Relaxed crystal structures

Rb2YReN4 (Pc), relaxed in r2SCAN:
{"group": "Pn", "cell": {"a": 8.564, "b": 6.325, "c": 6.216, "beta": 90.07}, "sites": [["Re", "2a", 0.625, 0.7988, 0], ["Y", "2a", 0.372, 0.6989, 0.4964], ["Rb", "2a", 0.1196, 0.8189, -0.0215], ["Rb", "2a", 0.875, 0.7059, 0.4831], ["N", "2a", 0.57, 0.7665, 0.2792], ["N", "2a", 0.4604, 0.7303, 0.8295], ["N", "2a", 0.7933, 0.6324, 0.946], ["N", "2a", 0.6765, 0.0735, 0.9561]]}

Cs2YReN4 (Pmn21), relaxed in r2SCAN:
{"group": "Pmn2_1", "cell": {"a": 6.495, "b": 6.41, "c": 8.748}, "sites": [["Cs", "2a", 0, 0.1608, 0], ["Cs", "2a", 0, 0.6806, 0.2514], ["Y", "2a", 0, 0.6948, 0.754], ["Re", "2a", 0, 0.2005, 0.5129], ["N", "2a", 0, 0.3616, 0.6833], ["N", "2a", 0, 0.9269, 0.5647], ["N", "4b", 0.2283, 0.2558, 0.401]]}

Cs2ReN3 (Cc), relaxed in r2SCAN:
{"group": "Cc", "cell": {"a": 6.539, "b": 14.575, "c": 6.043, "beta": 85.52}, "sites": [["Re", "4a", 0.046, 0.0666, 0.286], ["Cs", "4a", 0.5504, 0.0881, 0.7811], ["Cs", "4a", 0.0154, 0.2352, 0.7988], ["N", "4a", -0.0405, 0.0102, 0.0272], ["N", "4a", 0.3116, 0.0811, 0.2679], ["N", "4a", 0.9293, 0.1752, 0.3184]]}

Cs3KRe2N6 (Cmc21), relaxed in r2SCAN:
{"group": "Cmc2_1", "cell": {"a": 6.141, "b": 13.129, "c": 13.784}, "sites": [["Cs", "4a", 0, 0.792, 0.1356], ["Cs", "4a", 0, 0.6889, 0.8628], ["K", "4a", 0, 0.9179, 0.5567], ["Cs", "4a", 0, 0.6291, 0.4206], ["Re", "4a", 0, 0.9998, 0.3151], ["Re", "4a", 0, 0.5068, 0.668], ["N", "8b", 0.2492, 0.029, 0.2397], ["N", "4a", 0, 0.8726, 0.3537], ["N", "4a", 0, 0.6371, 0.6414], ["N", "4a", 0, 0.923, 0.9186], ["N", "4a", 0, 0.5615, 0.0587]]}

Cs3NaRe2N6 (Cc), relaxed in r2SCAN:
{"group": "Cc", "cell": {"a": 6.09, "b": 13.388, "c": 13.463, "beta": 91.29}, "sites": [["Cs", "4a", 0, 0.7875, 0.1356], ["Cs", "4a", -0.0117, 0.6845, 0.8591], ["Na", "4a", 0.0376, 0.9451, 0.5331], ["Cs", "4a", -0.0045, 0.6381, 0.4164], ["Re", "4a", -0.008, 0.0072, 0.3118], ["Re", "4a", -0.0082, 0.5026, 0.6615], ["N", "4a", 0.2484, 0.0277, 0.2396], ["N", "4a", 0.7491, 0.0423, 0.2293], ["N", "4a", -0.0199, 0.8834, 0.3546], ["N", "4a", 0.0054, 0.6308, 0.6385], ["N", "4a", -0.0011, 0.9151, 0.9167], ["N", "4a", 0.9568, 0.5599, 0.0476]]}

Cs2LaReN4 (Pmn21), relaxed in r2SCAN:
{"group": "Pmn2_1", "cell": {"a": 6.572, "b": 12.537, "c": 8.872}, "sites": [["Cs", "2a", 0, 0.0543, 0], ["Cs", "2a", 0, 0.3306, 0.1548], ["Cs", "2a", 0, 0.6204, 0.9547], ["Cs", "2a", 0, 0.8271, 0.2844], ["La", "2a", 0, 0.1438, 0.4872], ["La", "2a", 0, 0.5597, 0.4523], ["Re", "2a", 0, 0.3578, 0.7129], ["Re", "2a", 0, 0.848, 0.6985], ["N", "2a", 0, 0.2176, 0.7522], ["N", "2a", 0, 0.3631, 0.5083], ["N", "2a", 0, 0.7221, 0.5949], ["N", "2a", 0, 0.9558, 0.563], ["N", "4b", 0.2258, 0.8549, 0.8161], ["N", "4b", 0.2273, 0.4251, 0.7843]]}

Cs2LaReN4 (P21), relaxed in r2SCAN:
{"group": "P2_1", "cell": {"a": 12.49, "b": 8.87, "c": 6.552, "beta": 89.18}, "sites": [["Cs", "2a", 0.0568, 0, 0.7601], ["Cs", "2a", 0.3322, 0.1583, 0.732], ["Cs", "2a", 0.6231, 0.9593, 0.7449], ["Cs", "2a", 0.8332, 0.2881, 0.7249], ["La", "2a", 0.1466, 0.4915, 0.7502], ["La", "2a", 0.5601, 0.4548, 0.7773], ["Re", "2a", 0.362, 0.7169, 0.749], ["Re", "2a", 0.8491, 0.7022, 0.7539], ["N", "2a", 0.2227, 0.7542, 0.7963], ["N", "2a", 0.3666, 0.5137, 0.7168], ["N", "2a", 0.7247, 0.5947, 0.7617], ["N", "2a", 0.9596, 0.5703, 0.7364], ["N", "2a", 0.8588, 0.8142, 0.9853], ["N", "2a", 0.8499, 0.8257, 0.5333], ["N", "2a", 0.4475, 0.765, 0.9642], ["N", "2a", 0.4109, 0.8096, 0.5164]]}

Cs2SmReN4 (Pmn21), relaxed in r2SCAN:
{"group": "Pmn2_1", "cell": {"a": 6.501, "b": 12.168, "c": 8.885}, "sites": [["Cs", "2a", 0, 0.0575, 0], ["Cs", "2a", 0, 0.3371, 0.158], ["Cs", "2a", 0, 0.6215, 0.9592], ["Cs", "2a", 0, 0.8352, 0.2861], ["Sm", "2a", 0, 0.1468, 0.4848], ["Sm", "2a", 0, 0.563, 0.4503], ["Re", "2a", 0, 0.3573, 0.7131], ["Re", "2a", 0, 0.8497, 0.7028], ["N", "2a", 0, 0.212, 0.7422], ["N", "2a", 0, 0.3701, 0.5088], ["N", "2a", 0, 0.7215, 0.5962], ["N", "2a", 0, 0.9628, 0.5704], ["N", "4b", 0.2277, 0.8548, 0.8211], ["N", "4b", 0.2296, 0.4217, 0.7917]]}

Cs2NdReN4 (Pmn21), relaxed in r2SCAN:
{"group": "Pmn2_1", "cell": {"a": 6.541, "b": 12.321, "c": 8.887}, "sites": [["Cs", "2a", 0, 0.0557, 0], ["Cs", "2a", 0, 0.3341, 0.1556], ["Cs", "2a", 0, 0.6211, 0.9572], ["Cs", "2a", 0, 0.8324, 0.286], ["Nd", "2a", 0, 0.1462, 0.4857], ["Nd", "2a", 0, 0.561, 0.4506], ["Re", "2a", 0, 0.3576, 0.7128], ["Re", "2a", 0, 0.8489, 0.7012], ["N", "2a", 0, 0.2146, 0.7478], ["N", "2a", 0, 0.3665, 0.5083], ["N", "2a", 0, 0.7219, 0.5954], ["N", "2a", 0, 0.9601, 0.5682], ["N", "4b", 0.2264, 0.8545, 0.8191], ["N", "4b", 0.2281, 0.4237, 0.7879]]}

Cs2SmReN4 (Pc), relaxed in r2SCAN:
{"group": "Pc", "cell": {"a": 10.9, "b": 6.472, "c": 10.986, "beta": 108.34}, "sites": [["Cs", "2a", 0, 0.1906, 0], ["Cs", "2a", 0.1636, 0.2494, 0.3788], ["Cs", "2a", 0.5507, 0.1966, 0.4962], ["Cs", "2a", 0.6448, 0.3052, 0.853], ["Sm", "2a", 0.3979, 0.2606, 0.1131], ["Sm", "2a", 0.9143, 0.3121, 0.631], ["Re", "2a", 0.2854, 0.2299, 0.7406], ["Re", "2a", 0.7775, 0.2013, 0.2513], ["N", "2a", 0.1296, 0.3334, 0.7369], ["N", "2a", 0.2646, 0.0241, 0.1658], ["N", "2a", 0.3629, 0.4002, 0.6553], ["N", "2a", 0.3891, 0.2071, 0.9054], ["N", "2a", 0.6061, 0.1904, 0.2322], ["N", "2a", 0.8095, 0.3905, 0.1435], ["N", "2a", 0.8283, 0.0513, 0.7157], ["N", "2a", 0.868, 0.2624, 0.4163]]}

Cs2SmReN4 (P21/m), relaxed in r2SCAN:
{"group": "P2_1/m", "cell": {"a": 8.674, "b": 6.427, "c": 6.312, "beta": 93.32}, "sites": [["Re", "2e", 0.2296, 0.25, 0.2991], ["Sm", "2e", 0.0255, 0.25, 0.8659], ["Cs", "2e", 0.7822, 0.25, 0.348], ["Cs", "2e", 0.5119, 0.25, 0.8008], ["N", "4f", 0.1515, 0.0274, 0.1406], ["N", "2e", 0.4322, 0.25, 0.3071], ["N", "2e", 0.1653, 0.25, 0.5683]]}

Cs2YReN4 (P21/m), relaxed in r2SCAN:
{"group": "P2_1/m", "cell": {"a": 8.656, "b": 6.36, "c": 6.227, "beta": 93}, "sites": [["Re", "2e", 0.2243, 0.25, 0.3033], ["Y", "2e", 0.025, 0.25, 0.8725], ["Cs", "2e", 0.7814, 0.25, 0.3491], ["Cs", "2e", 0.5117, 0.25, 0.8026], ["N", "4f", 0.1458, 0.0255, 0.143], ["N", "2e", 0.4273, 0.25, 0.3093], ["N", "2e", 0.1606, 0.25, 0.577]]}

Cs3KRe2N6 (C2/m), relaxed in r2SCAN:
{"group": "C2/m", "cell": {"a": 12.938, "b": 6.151, "c": 13.811, "beta": 90.91}, "sites": [["Cs", "4i", 0.054, 0, 0.1384], ["Cs", "4i", 0.4559, 0, 0.6332], ["Cs", "4i", 0.3641, 0, 0.0734], ["K", "4i", 0.1484, 0, 0.5681], ["Re", "4i", 0.2405, 0, 0.3339], ["Re", "4i", 0.2577, 0, 0.8136], ["N", "8j", 0.2735, 0.25, 0.2607], ["N", "4i", 0.1097, 0, 0.3652], ["N", "4i", 0.388, 0, 0.8502], ["N", "4i", 0.1824, 0, 0.918], ["N", "4i", 0.3154, 0, 0.4404]]}

Cs3KRe2N6 (Aem2), relaxed in r2SCAN:
{"group": "Aem2", "cell": {"a": 13.767, "b": 6.142, "c": 13.141}, "sites": [["Re", "4c", 0.0723, 0.25, 0.2434], ["Re", "4c", 0.4249, 0.25, 0.7492], ["Cs", "4c", 0.8871, 0.25, 0.0405], ["Cs", "4c", 0.6156, 0.25, 0.9361], ["Cs", "4c", 0.6802, 0.25, 0.6194], ["K", "4c", 0.8165, 0.25, 0.3312], ["N", "4a", 0, 0, 0.2794], ["N", "4b", 0.5, 0, 0.7206], ["N", "4c", 0.099, 0.25, 0.1132], ["N", "4c", 0.182, 0.25, 0.3113], ["N", "4c", 0.3862, 0.25, 0.8763], ["N", "4c", 0.3216, 0.25, 0.6717]]}

Cs3KRe2N6 (Cm), relaxed in r2SCAN:
{"group": "Cm", "cell": {"a": 12.863, "b": 6.164, "c": 13.945, "beta": 89.64}, "sites": [["Cs", "2a", 0.054, 0, 0.1384], ["Cs", "2a", 0.9473, 0, 0.8564], ["K", "2a", 0.4445, 0, 0.6361], ["Cs", "2a", 0.5549, 0, 0.3701], ["Cs", "2a", 0.3669, 0, 0.0662], ["Cs", "2a", 0.6325, 0, 0.9296], ["K", "2a", 0.1524, 0, 0.5647], ["Cs", "2a", 0.8742, 0, 0.4291], ["Re", "2a", 0.246, 0, 0.3271], ["Re", "2a", 0.7468, 0, 0.6724], ["Re", "2a", 0.2519, 0, 0.8135], ["Re", "2a", 0.7445, 0, 0.1812], ["N", "4b", 0.2774, 0.2494, 0.2532], ["N", "4b", 0.713, 0.2505, 0.744], ["N", "2a", 0.1151, 0, 0.362], ["N", "2a", 0.8794, 0, 0.643], ["N", "2a", 0.3858, 0, 0.8358], ["N", "2a", 0.613, 0, 0.15], ["N", "2a", 0.1852, 0, 0.9235], ["N", "2a", 0.8182, 0, 0.0751], ["N", "2a", 0.3211, 0, 0.4316], ["N", "2a", 0.6722, 0, 0.5673]]}
